Relaxed structures from a DFT study of BH2 adsorbed on Ru(0001) precovered with 5.9 Cl per nm²

They can include metastable forms and reference structures, such as a clean host or a free molecule. Learned potentials proposed many of the starting structures, and made any amorphous part.

A slab (BCl6H2Ru64), relaxed in rev-vdW-DF2 with the first 32 atoms held:
73
Lattice="10.8425 0 0 -5.4212 9.3898 0 0 0 22.5" pbc="T T F"
Ru 0 1.565 6
Ru 2.711 1.565 6
Ru 5.421 1.565 6
Ru 8.132 1.565 6
Ru -1.355 3.912 6
Ru 1.355 3.912 6
Ru 4.066 3.912 6
Ru 6.777 3.912 6
Ru -2.711 6.26 6
Ru 0 6.26 6
Ru 2.711 6.26 6
Ru 5.421 6.26 6
Ru -4.066 8.607 6
Ru -1.355 8.607 6
Ru 1.355 8.607 6
Ru 4.066 8.607 6
Ru 1.355 0.783 8.138
Ru 4.066 0.783 8.138
Ru 6.777 0.783 8.138
Ru 9.487 0.783 8.138
Ru 0 3.13 8.138
Ru 2.711 3.13 8.138
Ru 5.421 3.13 8.138
Ru 8.132 3.13 8.138
Ru -1.355 5.477 8.138
Ru 1.355 5.477 8.138
Ru 4.066 5.477 8.138
Ru 6.777 5.477 8.138
Ru -2.711 7.825 8.138
Ru 0 7.825 8.138
Ru 2.711 7.825 8.138
Ru 5.421 7.825 8.138
Ru -0.001 1.557 10.274
Ru 2.714 1.558 10.264
Ru 5.42 1.561 10.269
Ru 8.155 1.572 10.279
Ru -1.357 3.915 10.276
Ru 1.354 3.91 10.259
Ru 4.075 3.909 10.258
Ru 6.785 3.913 10.268
Ru -2.698 6.224 10.285
Ru -0.002 6.252 10.275
Ru 2.717 6.268 10.265
Ru 5.426 6.255 10.265
Ru -4.069 8.611 10.273
Ru -1.339 8.608 10.276
Ru 1.361 8.601 10.277
Ru 4.068 8.603 10.266
Ru 9.492 0.731 12.343
Ru 1.381 0.804 12.332
Ru 4.024 0.789 12.332
Ru 6.76 0.796 12.308
Ru 0.018 3.108 12.342
Ru 5.434 3.126 12.313
Ru 2.713 3.151 12.305
Ru 1.393 5.475 12.312
Ru 4.053 5.459 12.307
Ru 6.758 5.499 12.331
Ru -2.715 7.806 12.288
Ru 0.001 7.806 12.329
Ru 5.434 7.797 12.315
Ru 2.735 7.852 12.332
Ru 8.086 3.104 12.415
Ru -1.315 5.521 12.442
B -1.289 3.809 13.851
H -0.072 3.153 14.054
Cl 6.639 2.392 14.274
Cl 2.769 4.741 14.268
Cl 6.586 6.906 14.303
Cl 2.723 0.767 14.381
Cl -0.7 6.842 14.403
Cl 3.356 8.983 14.391
H -1.632 3.977 14.992

A slab (BCl6H2Ru64), relaxed in rev-vdW-DF2 with the first 32 atoms held:
73
Lattice="10.8425 0 0 -5.4212 9.3898 0 0 0 22.5" pbc="T T F"
Ru 0 1.565 6
Ru 2.711 1.565 6
Ru 5.421 1.565 6
Ru 8.132 1.565 6
Ru -1.355 3.912 6
Ru 1.355 3.912 6
Ru 4.066 3.912 6
Ru 6.777 3.912 6
Ru -2.711 6.26 6
Ru 0 6.26 6
Ru 2.711 6.26 6
Ru 5.421 6.26 6
Ru -4.066 8.607 6
Ru -1.355 8.607 6
Ru 1.355 8.607 6
Ru 4.066 8.607 6
Ru 1.355 0.783 8.138
Ru 4.066 0.783 8.138
Ru 6.777 0.783 8.138
Ru 9.487 0.783 8.138
Ru 0 3.13 8.138
Ru 2.711 3.13 8.138
Ru 5.421 3.13 8.138
Ru 8.132 3.13 8.138
Ru -1.355 5.477 8.138
Ru 1.355 5.477 8.138
Ru 4.066 5.477 8.138
Ru 6.777 5.477 8.138
Ru -2.711 7.825 8.138
Ru 0 7.825 8.138
Ru 2.711 7.825 8.138
Ru 5.421 7.825 8.138
Ru -0.001 1.557 10.274
Ru 2.714 1.558 10.264
Ru 5.42 1.561 10.269
Ru 8.155 1.572 10.279
Ru -1.357 3.915 10.276
Ru 1.354 3.911 10.259
Ru 4.075 3.909 10.258
Ru 6.786 3.913 10.267
Ru -2.698 6.224 10.285
Ru -0.002 6.251 10.275
Ru 2.717 6.268 10.265
Ru 5.426 6.255 10.265
Ru -4.069 8.611 10.274
Ru -1.339 8.608 10.276
Ru 1.362 8.601 10.277
Ru 4.068 8.603 10.266
Ru 9.492 0.731 12.343
Ru 1.381 0.804 12.333
Ru 4.025 0.789 12.331
Ru 6.759 0.796 12.308
Ru 0.018 3.108 12.342
Ru 5.434 3.126 12.313
Ru 2.712 3.151 12.305
Ru 1.393 5.475 12.312
Ru 4.053 5.458 12.306
Ru 6.757 5.499 12.331
Ru -2.714 7.807 12.289
Ru 0.001 7.806 12.329
Ru 5.434 7.797 12.316
Ru 2.735 7.852 12.332
Ru 8.086 3.104 12.414
Ru -1.316 5.521 12.44
B -1.288 3.808 13.851
H -0.071 3.15 14.052
Cl 6.638 2.399 14.275
Cl 2.768 4.739 14.268
Cl 6.571 6.898 14.306
Cl 2.723 0.755 14.379
Cl -0.717 6.851 14.401
Cl 3.345 8.988 14.391
H -1.627 3.976 14.992

A slab (BCl6H2Ru64), relaxed in rev-vdW-DF2 with the first 32 atoms held:
73
Lattice="10.8425 0 0 -5.4212 9.3898 0 0 0 22.5" pbc="T T F"
Ru 0 1.565 6
Ru 2.711 1.565 6
Ru 5.421 1.565 6
Ru 8.132 1.565 6
Ru -1.355 3.912 6
Ru 1.355 3.912 6
Ru 4.066 3.912 6
Ru 6.777 3.912 6
Ru -2.711 6.26 6
Ru 0 6.26 6
Ru 2.711 6.26 6
Ru 5.421 6.26 6
Ru -4.066 8.607 6
Ru -1.355 8.607 6
Ru 1.355 8.607 6
Ru 4.066 8.607 6
Ru 1.355 0.783 8.138
Ru 4.066 0.783 8.138
Ru 6.777 0.783 8.138
Ru 9.487 0.783 8.138
Ru 0 3.13 8.138
Ru 2.711 3.13 8.138
Ru 5.421 3.13 8.138
Ru 8.132 3.13 8.138
Ru -1.355 5.477 8.138
Ru 1.355 5.477 8.138
Ru 4.066 5.477 8.138
Ru 6.777 5.477 8.138
Ru -2.711 7.825 8.138
Ru 0 7.825 8.138
Ru 2.711 7.825 8.138
Ru 5.421 7.825 8.138
Ru 0.009 1.532 10.282
Ru 2.713 1.554 10.274
Ru 5.425 1.573 10.265
Ru 8.14 1.562 10.265
Ru -1.357 3.914 10.278
Ru 1.374 3.915 10.271
Ru 4.076 3.907 10.278
Ru 6.782 3.908 10.269
Ru -2.712 6.251 10.273
Ru 0.002 6.253 10.264
Ru 2.71 6.255 10.271
Ru 5.444 6.267 10.279
Ru -4.066 8.607 10.273
Ru -1.358 8.606 10.26
Ru 1.362 8.604 10.257
Ru 4.079 8.611 10.27
Ru 4.102 0.778 12.319
Ru 6.762 0.768 12.301
Ru 9.457 0.807 12.339
Ru 0.026 3.116 12.288
Ru 2.712 3.115 12.322
Ru 8.146 3.092 12.325
Ru 5.441 3.157 12.333
Ru 6.782 5.423 12.343
Ru -1.331 5.495 12.334
Ru 1.314 5.491 12.331
Ru 4.052 5.49 12.31
Ru -2.695 7.803 12.343
Ru -0.004 7.845 12.306
Ru 2.723 7.821 12.31
Ru 1.385 0.822 12.42
Ru 5.373 7.801 12.414
B -3.988 8.527 13.846
H -2.797 7.827 14.053
Cl 5.439 0.054 14.268
Cl 1.595 2.334 14.311
Cl 3.923 7.128 14.281
Cl 8.94 2.013 14.38
Cl 5.984 4.329 14.387
Cl -0.003 5.502 14.381
H -4.328 8.72 14.984

A slab (BCl6H2Ru64), relaxed in rev-vdW-DF2 with the first 32 atoms held:
73
Lattice="10.8425 0 0 -5.4212 9.3898 0 0 0 22.5" pbc="T T F"
Ru 0 1.565 6
Ru 2.711 1.565 6
Ru 5.421 1.565 6
Ru 8.132 1.565 6
Ru -1.355 3.912 6
Ru 1.355 3.912 6
Ru 4.066 3.912 6
Ru 6.777 3.912 6
Ru -2.711 6.26 6
Ru 0 6.26 6
Ru 2.711 6.26 6
Ru 5.421 6.26 6
Ru -4.066 8.607 6
Ru -1.355 8.607 6
Ru 1.355 8.607 6
Ru 4.066 8.607 6
Ru 1.355 0.783 8.138
Ru 4.066 0.783 8.138
Ru 6.777 0.783 8.138
Ru 9.487 0.783 8.138
Ru 0 3.13 8.138
Ru 2.711 3.13 8.138
Ru 5.421 3.13 8.138
Ru 8.132 3.13 8.138
Ru -1.355 5.477 8.138
Ru 1.355 5.477 8.138
Ru 4.066 5.477 8.138
Ru 6.777 5.477 8.138
Ru -2.711 7.825 8.138
Ru 0 7.825 8.138
Ru 2.711 7.825 8.138
Ru 5.421 7.825 8.138
Ru 0.001 1.568 10.259
Ru 2.718 1.565 10.264
Ru 5.428 1.551 10.276
Ru 8.138 1.571 10.275
Ru -1.358 3.913 10.276
Ru 1.362 3.918 10.274
Ru 4.061 3.913 10.274
Ru 6.814 3.919 10.286
Ru 0.006 6.237 10.279
Ru -2.707 6.252 10.268
Ru 2.716 6.261 10.266
Ru 5.428 6.258 10.265
Ru -4.059 8.602 10.258
Ru -1.352 8.611 10.269
Ru 1.364 8.605 10.277
Ru 4.062 8.598 10.265
Ru 1.338 0.77 12.305
Ru 4.039 0.815 12.331
Ru 6.794 0.791 12.329
Ru 9.508 0.752 12.312
Ru 0.028 3.125 12.342
Ru 2.705 3.097 12.332
Ru 5.434 3.142 12.289
Ru 1.402 5.5 12.343
Ru 4.097 5.481 12.315
Ru 6.748 5.485 12.332
Ru -2.701 7.816 12.313
Ru -0.02 7.833 12.308
Ru 2.699 7.79 12.332
Ru 5.431 7.846 12.306
Ru 8.114 3.074 12.441
Ru -1.356 5.531 12.414
B -1.232 3.908 13.851
H -0.055 3.185 14.053
Cl 5.444 4.958 14.309
Cl -1.465 7.139 14.275
Cl 5.41 9.319 14.267
Cl 7.257 1.895 14.4
Cl 3.422 1.964 14.38
Cl 2.024 6.69 14.391
H -1.549 4.121 14.992

A slab (BCl6H2Ru64), relaxed in rev-vdW-DF2 with the first 32 atoms held:
73
Lattice="10.8425 0 0 -5.4212 9.3898 0 0 0 22.5" pbc="T T F"
Ru 0 1.565 6
Ru 2.711 1.565 6
Ru 5.421 1.565 6
Ru 8.132 1.565 6
Ru -1.355 3.912 6
Ru 1.355 3.912 6
Ru 4.066 3.912 6
Ru 6.777 3.912 6
Ru -2.711 6.26 6
Ru 0 6.26 6
Ru 2.711 6.26 6
Ru 5.421 6.26 6
Ru -4.066 8.607 6
Ru -1.355 8.607 6
Ru 1.355 8.607 6
Ru 4.066 8.607 6
Ru 1.355 0.783 8.138
Ru 4.066 0.783 8.138
Ru 6.777 0.783 8.138
Ru 9.487 0.783 8.138
Ru 0 3.13 8.138
Ru 2.711 3.13 8.138
Ru 5.421 3.13 8.138
Ru 8.132 3.13 8.138
Ru -1.355 5.477 8.138
Ru 1.355 5.477 8.138
Ru 4.066 5.477 8.138
Ru 6.777 5.477 8.138
Ru -2.711 7.825 8.138
Ru 0 7.825 8.138
Ru 2.711 7.825 8.138
Ru 5.421 7.825 8.138
Ru -0.001 1.556 10.274
Ru 2.714 1.558 10.264
Ru 5.42 1.561 10.269
Ru 8.155 1.572 10.279
Ru -1.357 3.914 10.276
Ru 1.353 3.91 10.259
Ru 4.074 3.909 10.258
Ru 6.786 3.913 10.268
Ru -2.698 6.224 10.285
Ru -0.002 6.252 10.275
Ru 2.717 6.268 10.264
Ru 5.426 6.255 10.265
Ru -4.069 8.611 10.274
Ru -1.339 8.608 10.276
Ru 1.362 8.601 10.278
Ru 4.068 8.603 10.266
Ru 9.492 0.731 12.343
Ru 1.381 0.804 12.332
Ru 4.025 0.79 12.331
Ru 6.76 0.796 12.308
Ru 0.018 3.108 12.342
Ru 5.433 3.126 12.313
Ru 2.712 3.151 12.305
Ru 1.393 5.475 12.312
Ru 4.053 5.459 12.306
Ru 6.757 5.499 12.331
Ru -2.714 7.807 12.289
Ru 0.001 7.805 12.329
Ru 5.434 7.796 12.316
Ru 2.735 7.852 12.332
Ru 8.085 3.104 12.415
Ru -1.316 5.521 12.441
B -1.288 3.81 13.851
H -0.072 3.155 14.054
Cl 6.637 2.397 14.275
Cl 2.767 4.74 14.268
Cl 6.567 6.895 14.307
Cl 2.721 0.756 14.38
Cl -0.719 6.85 14.401
Cl 3.348 8.987 14.391
H -1.632 3.979 14.991
